Relaxed surfaces of HfAl2O5 (Cmcm)

Miller indices refer to the conventional cell with roughly a = 3.7 Å, b = 9.5 Å, c = 9.8 Å. A slab's termination, or an adsorbate's site, needn't be the most stable one. Unless it was free, the lattice is the bulk crystal's, which may come from another functional.

A (011) slab (12 Al, 6 Hf and 30 O atoms), relaxed in r2SCAN:
48
Lattice="3.6344 0 0 0 13.9613 0 0 0 25.8285" pbc="T T F"
O 0 9.926 7.59
O 1.817 12.582 8.104
Hf 1.817 10.656 8.165
Al 0 8.076 8.391
O 0 6.297 8.469
O 1.817 8.383 8.476
Al 1.817 13.952 9.194
O 1.817 1.859 9.358
O 0 0.218 9.534
Al 0 2.127 9.897
O 1.817 10.439 10.089
O 0 8.257 10.24
Hf 0 5.882 10.327
O 0 3.858 10.498
Al 1.817 8.497 10.489
O 1.817 6.548 10.922
O 1.817 13.115 11.044
O 0 1.702 11.718
Hf 0 13.677 11.708
Al 1.817 10.996 11.796
O 0 11.455 12.071
O 1.817 9.17 12.171
Al 0 3.417 12.343
O 0 5.232 12.857
O 1.817 3.506 12.971
Al 1.817 5.321 13.485
O 0 13.529 13.657
O 1.817 11.244 13.757
Al 0 11.703 14.032
O 1.817 7.035 14.11
Hf 1.817 9.022 14.121
O 0 9.584 14.784
O 0 2.19 14.906
Al 0 0.241 15.339
O 1.817 4.88 15.331
Hf 1.817 2.855 15.502
O 1.817 0.481 15.588
O 0 12.259 15.74
Al 1.817 6.611 15.931
O 1.817 8.52 16.294
O 0 6.879 16.47
Al 0 8.747 16.635
O 0 0.355 17.353
Al 1.817 0.662 17.438
O 1.817 2.441 17.359
O 0 10.117 17.724
Hf 0 12.043 17.664
O 1.817 12.772 18.238
